Relaxed surfaces of AlO2H (Pnma)

Miller indices refer to the conventional cell with roughly a = 9.4 Å, b = 2.8 Å, c = 4.4 Å. A slab's termination, or an adsorbate's site, needn't be the most stable one. Unless it was free, the lattice is the bulk crystal's, which may come from another functional.

A (010) slab (16 Al, 16 H and 32 O atoms), relaxed in r2SCAN+rVV10:
64
Lattice="4.379 0 0 0 9.3983 0 0 0 23.8512" pbc="T T F"
H 2.766 0.706 6.629
H 3.802 5.405 6.629
O 3.645 0.329 6.852
O 1.397 2.007 6.879
O 2.923 5.028 6.852
O 0.793 6.706 6.879
Al 2.342 3.384 7.223
Al 4.226 8.083 7.223
Al 0.318 1.382 8.201
Al 1.871 6.081 8.201
O 3.52 2.83 8.419
H 0.324 3.867 8.437
O 1.257 4.248 8.426
O 3.049 7.529 8.419
H 1.865 8.566 8.437
O 0.933 8.947 8.426
O 3.533 0.494 9.777
H 2.6 0.837 9.76
O 1.294 1.889 9.756
O 3.036 5.194 9.777
H 3.969 5.536 9.76
O 0.896 6.588 9.756
Al 2.408 3.358 9.877
Al 4.16 8.057 9.877
Al 0.218 1.351 11.159
H 0.385 3.856 11.239
O 1.323 4.196 11.235
Al 1.971 6.05 11.159
H 1.805 8.555 11.239
O 0.866 8.895 11.235
O 3.48 2.834 11.251
O 3.089 7.533 11.251
O 3.513 0.503 12.616
H 2.574 0.843 12.612
O 1.29 1.865 12.6
O 3.056 5.202 12.616
H 3.994 5.542 12.612
O 0.899 6.564 12.6
Al 2.408 3.348 12.692
Al 4.161 8.047 12.692
Al 0.219 1.341 13.975
Al 1.971 6.04 13.975
O 3.483 2.81 14.095
H 0.41 3.862 14.091
O 1.343 4.205 14.074
O 3.085 7.509 14.095
H 1.779 8.561 14.091
O 0.846 8.904 14.074
O 3.446 0.451 15.425
H 2.514 0.832 15.415
O 1.33 1.869 15.432
O 3.122 5.15 15.425
H 4.055 5.532 15.415
O 0.859 6.568 15.432
Al 2.508 3.317 15.65
Al 4.061 8.016 15.65
Al 0.153 1.315 16.628
Al 2.037 6.014 16.628
O 3.586 2.692 16.972
O 1.456 4.37 16.999
O 2.982 7.391 16.972
O 0.734 9.069 16.999
H 0.577 3.993 17.222
H 1.613 8.693 17.222

A (010) slab (16 Al, 16 H and 32 O atoms), relaxed in r2SCAN+rVV10:
64
Lattice="4.379 0 0 0 9.3983 0 0 0 25.2699" pbc="T T F"
H 1.009 8.661 6.232
O 0.355 9.068 6.804
O 3.303 2.652 6.919
Al 4.368 1.394 7.278
H 3.87 5.472 8.057
O 3.018 5.074 8.339
O 0.839 6.694 8.265
O 1.234 1.876 8.434
Al 2.516 3.32 8.376
Al 4.287 8.114 8.494
O 3.422 0.466 8.559
H 2.48 0.798 8.564
Al 1.93 6.05 9.54
H 0.377 3.886 9.719
O 1.318 4.179 9.712
O 3.074 7.563 9.744
O 3.457 2.786 9.847
H 1.851 8.536 9.847
O 0.914 8.944 9.836
Al 0.212 1.367 9.958
H 3.979 5.51 11.129
O 0.914 6.567 11.114
Al 2.39 3.372 11.224
O 3.041 5.187 11.171
Al 4.169 8.019 11.225
O 3.527 0.49 11.287
H 2.591 0.832 11.297
O 1.291 1.873 11.305
Al 1.975 6.047 12.517
H 0.371 3.85 12.606
O 1.31 4.191 12.61
O 3.1 7.526 12.615
O 3.469 2.827 12.655
H 1.818 8.549 12.664
O 0.879 8.89 12.66
Al 0.214 1.348 12.753
Al 2.4 3.32 14.045
O 3.041 5.189 13.983
H 3.978 5.531 13.973
O 0.899 6.573 13.964
Al 4.178 8.072 14.046
O 3.528 0.488 14.099
H 2.59 0.811 14.141
O 1.275 1.868 14.156
Al 1.977 6.066 15.312
H 0.339 3.837 15.423
O 1.276 4.245 15.434
O 3.112 7.486 15.423
O 3.494 2.864 15.526
H 1.812 8.585 15.551
O 0.871 8.878 15.558
Al 0.259 1.351 15.73
O 3.147 5.165 16.711
H 4.089 5.497 16.706
Al 2.282 3.415 16.776
O 0.955 6.575 16.836
O 3.551 0.375 16.931
Al 4.053 8.019 16.894
O 1.35 1.995 17.005
H 2.698 0.772 17.213
Al 2.2 6.093 17.992
O 3.265 7.351 18.351
O 1.835 4.369 18.466
H 1.181 3.962 19.038

A (010) slab (24 Al, 24 H and 48 O atoms), relaxed in r2SCAN+rVV10 with the first 32 atoms held:
96
Lattice="4.379 0 0 0 9.3983 0 0 0 29.5262" pbc="T T F"
O 3.513 0.505 12.635
H 2.572 0.838 12.635
O 1.275 1.864 12.635
Al 2.393 3.347 12.635
O 3.056 5.204 12.635
H 3.997 5.537 12.635
O 0.914 6.563 12.635
Al 4.175 8.046 12.635
Al 0.204 1.352 14.054
O 3.465 2.835 14.054
H 0.382 3.862 14.054
O 1.323 4.194 14.054
Al 1.986 6.051 14.054
O 3.104 7.534 14.054
H 1.807 8.561 14.054
O 0.866 8.893 14.054
O 3.513 0.505 15.472
H 2.572 0.838 15.472
O 1.275 1.864 15.472
Al 2.393 3.347 15.472
O 3.056 5.204 15.472
H 3.997 5.537 15.472
O 0.914 6.563 15.472
Al 4.175 8.046 15.472
Al 0.204 1.352 16.891
O 3.465 2.835 16.891
H 0.382 3.862 16.891
O 1.323 4.194 16.891
Al 1.986 6.051 16.891
O 3.104 7.534 16.891
H 1.807 8.561 16.891
O 0.866 8.893 16.891
H 2.768 0.696 6.62
H 3.801 5.395 6.62
O 3.646 0.322 6.845
O 2.922 5.021 6.845
O 1.39 2.001 6.882
O 0.799 6.7 6.882
Al 2.34 3.378 7.213
Al 4.228 8.077 7.213
Al 0.314 1.378 8.21
Al 1.875 6.077 8.21
O 3.518 2.827 8.411
H 0.326 3.86 8.431
O 1.259 4.243 8.425
O 3.05 7.526 8.411
H 1.863 8.56 8.431
O 0.931 8.942 8.425
O 3.536 0.495 9.776
H 2.603 0.839 9.763
O 1.292 1.886 9.766
O 3.033 5.194 9.776
H 3.966 5.538 9.763
O 0.897 6.585 9.766
Al 2.405 3.359 9.858
Al 4.164 8.058 9.858
Al 0.217 1.352 11.185
O 3.478 2.836 11.229
H 0.38 3.857 11.229
O 1.32 4.195 11.227
Al 1.973 6.051 11.185
O 3.09 7.535 11.229
H 1.81 8.556 11.229
O 0.87 8.894 11.227
O 3.509 0.504 18.299
H 2.569 0.842 18.297
O 1.289 1.863 18.297
Al 2.406 3.347 18.341
O 3.059 5.204 18.299
H 3.999 5.542 18.297
O 0.901 6.562 18.297
Al 4.162 8.046 18.341
Al 0.215 1.341 19.668
O 1.346 4.204 19.75
Al 1.974 6.04 19.668
O 0.843 8.903 19.75
O 3.482 2.813 19.761
H 0.413 3.86 19.763
O 3.087 7.513 19.761
H 1.776 8.56 19.763
O 3.448 0.456 21.102
H 2.516 0.839 21.095
O 1.329 1.872 21.115
O 3.12 5.155 21.102
H 4.053 5.538 21.095
O 0.861 6.571 21.115
Al 2.504 3.321 21.316
Al 4.065 8.021 21.316
Al 0.151 1.321 22.313
Al 2.039 6.02 22.313
O 3.58 2.699 22.644
O 2.989 7.398 22.644
O 1.457 4.377 22.681
O 0.733 9.077 22.681
H 0.578 4.003 22.906
H 1.611 8.702 22.906
